Relaxed point defects in MgBi2O4 (P42/mbc)

Each is one defect in a periodic cell, named by the atoms that it adds and removes. Nearby atoms may have rearranged, and its site needn't be the most stable one. Unless it was free, the lattice is the bulk crystal's, which may come from another functional.

Pb in place of one Bi atom (Bi15Mg8O32Pb, charge -1), loosely relaxed in r2SCAN:
56
Lattice="0 8.5545 -6.1824 8.5545 0 -6.1824 -8.5545 0 -6.1824" pbc="T T T"
Bi 1.384 7.124 -15.512
O -3.098 7.776 -15.546
O -1.373 5.878 -13.983
Mg -0.039 4.277 -13.891
O 2.727 7.132 -13.891
Mg -4.195 8.534 -13.911
O -0.989 3.213 -12.352
O 0.77 5.423 -12.373
Bi -1.372 7.248 -12.36
Bi 7.027 7.177 -12.359
O -3.438 7.31 -12.358
O 4.963 7.371 -12.357
Bi 2.815 5.711 -12.343
O 7.027 5.707 -10.854
O 2.666 7.19 -10.856
O -2.957 1.587 -10.758
O 1.27 2.674 -10.766
Mg -0.039 4.28 -10.836
O -5.646 7.016 -10.786
Mg -4.21 8.544 -10.82
O -1.368 5.871 -10.743
Bi -1.321 1.472 -9.434
Bi 2.827 2.833 -9.411
O 3.087 0.766 -9.32
O 7.326 3.531 -9.29
O -7.37 5.063 -9.268
O 1.19 5.056 -9.301
Bi -2.891 5.716 -9.307
O -1.225 3.528 -9.233
Bi 5.66 5.722 -9.242
Bi 1.388 7.116 -9.177
O -3.097 7.769 -9.207
Bi -5.723 2.832 -9.13
O -7.298 2.673 -7.793
O 2.967 6.948 -7.786
Mg 4.225 0.019 -7.739
O -2.525 1.265 -7.684
O 5.679 1.504 -7.748
O 1.547 2.889 -7.725
Mg 0.006 4.291 -7.727
O -1.522 5.718 -7.696
Pb -7.081 1.14 -6.188
O -4.889 1.229 -6.195
O 3.48 1.209 -6.194
Bi 1.411 1.464 -6.184
Bi -2.755 2.743 -6.202
Bi 5.529 2.925 -6.204
O -0.673 3.079 -6.173
O 0.779 5.533 -6.194
Bi 2.848 5.596 -6.162
O -2.578 1.315 -4.67
Mg 4.208 0.035 -4.628
O 1.56 2.894 -4.646
Mg 0.003 4.294 -4.636
O 3.079 0.761 -3.03
Bi -1.308 1.472 -2.972

Pb in place of one Bi atom (Bi15Mg8O32Pb, charge +1), loosely relaxed in r2SCAN:
56
Lattice="0 8.5545 -6.1824 8.5545 0 -6.1824 -8.5545 0 -6.1824" pbc="T T T"
O -3.049 7.811 -15.351
Bi 1.422 7.07 -15.317
Mg -0.151 4.241 -13.973
O 2.988 6.95 -13.879
Mg -4.414 8.548 -13.925
Mg 4.431 8.5 -13.918
O -1.722 5.573 -13.833
Pb 0.988 1.54 -12.367
O -0.767 2.991 -12.359
O 0.724 5.337 -12.38
Bi -5.659 5.669 -12.352
Bi -1.644 7.078 -12.358
O -3.682 7.424 -12.358
Bi 2.782 5.539 -12.336
O 5.364 7.354 -12.345
O -1.724 5.557 -10.905
O 2.911 7.041 -10.885
O -2.658 1.414 -10.788
Mg -0.146 4.243 -10.761
Mg 4.416 8.523 -10.809
Mg -4.426 8.552 -10.801
O 7.391 5.989 -10.674
O -5.799 7.036 -10.742
O 1.005 2.459 -10.469
Bi 2.832 2.776 -9.446
O 7.264 3.557 -9.442
O 1.2 5.015 -9.426
Bi 5.687 5.756 -9.428
Bi 1.419 7.094 -9.37
O -3.055 7.792 -9.391
O 3.081 0.737 -9.132
Bi -1.429 1.461 -9.079
Bi -5.744 2.773 -9.094
O -1.279 3.55 -9.093
O -7.352 4.99 -9.144
Bi -2.876 5.74 -9.131
O -7.583 2.433 -8.096
O -1.197 5.964 -7.852
O 2.825 6.98 -7.833
O 5.959 1.353 -7.741
O -3.049 1.6 -7.682
Mg 0.118 4.319 -7.749
O 1.779 3.027 -7.621
O -5.535 1.112 -6.192
O 3.758 1.188 -6.194
Bi 1.679 1.489 -6.188
Bi 5.624 2.744 -6.204
Bi -2.748 3.054 -6.19
O -0.672 3.054 -6.171
O 0.799 5.537 -6.196
Bi -1.116 7.233 -6.184
O -3.085 1.633 -4.668
O 1.785 3.021 -4.749
Mg 0.115 4.319 -4.626
Bi -1.427 1.47 -3.311
O 3.072 0.735 -3.214

Pb in place of one Bi atom (Bi15Mg8O32Pb, atomic moments summing to 0.8 μB), loosely relaxed in r2SCAN:
56
Lattice="0 8.5545 -6.1824 8.5545 0 -6.1824 -8.5545 0 -6.1824" pbc="T T T"
O -3.051 7.804 -15.471
Bi 1.398 7.09 -15.379
Mg -0.062 4.252 -13.922
O -1.533 5.727 -13.887
O 2.93 6.971 -13.927
Mg -4.289 8.525 -13.919
Mg 4.349 8.517 -13.92
Pb 1.228 1.354 -12.35
O 0.782 5.385 -12.405
Bi 7.18 7.217 -12.362
O -0.816 3.052 -12.323
Bi -5.695 5.634 -12.315
Bi 2.833 5.644 -12.287
Bi -1.501 7.167 -12.349
O 5.109 7.349 -12.326
O -3.551 7.381 -12.342
O -1.549 5.681 -10.86
O 2.708 7.207 -10.893
Mg -0.053 4.274 -10.807
O 7.179 5.809 -10.795
O -5.796 7.108 -10.801
O -2.888 1.577 -10.75
O 1.232 2.656 -10.646
Bi 2.882 2.827 -9.377
O 1.189 5.081 -9.363
Bi -1.384 1.469 -9.286
O 7.287 3.542 -9.314
Bi 5.667 5.735 -9.324
O -3.061 7.776 -9.332
O 3.094 0.769 -9.196
O -1.232 3.533 -9.157
O -7.362 5.028 -9.245
Bi -2.901 5.713 -9.24
Bi 1.403 7.143 -9.219
Bi -5.718 2.797 -9.141
O -7.411 2.584 -7.935
O 2.946 6.927 -7.815
O 5.928 1.32 -7.698
O -2.763 1.409 -7.658
O 1.661 2.983 -7.655
Mg 0.063 4.323 -7.739
O -1.408 5.811 -7.746
Bi 5.655 2.832 -6.259
O -5.197 1.16 -6.213
O 3.631 1.209 -6.222
Bi 1.568 1.461 -6.21
Bi -2.75 2.957 -6.236
O 0.79 5.534 -6.212
O -0.688 3.076 -6.149
O 1.648 2.925 -4.701
Mg -4.332 0.008 -4.627
Mg 4.299 0.019 -4.631
O -2.943 1.585 -4.638
Mg 0.05 4.316 -4.635
Bi -1.364 1.472 -3.207
O 3.076 0.74 -3.1
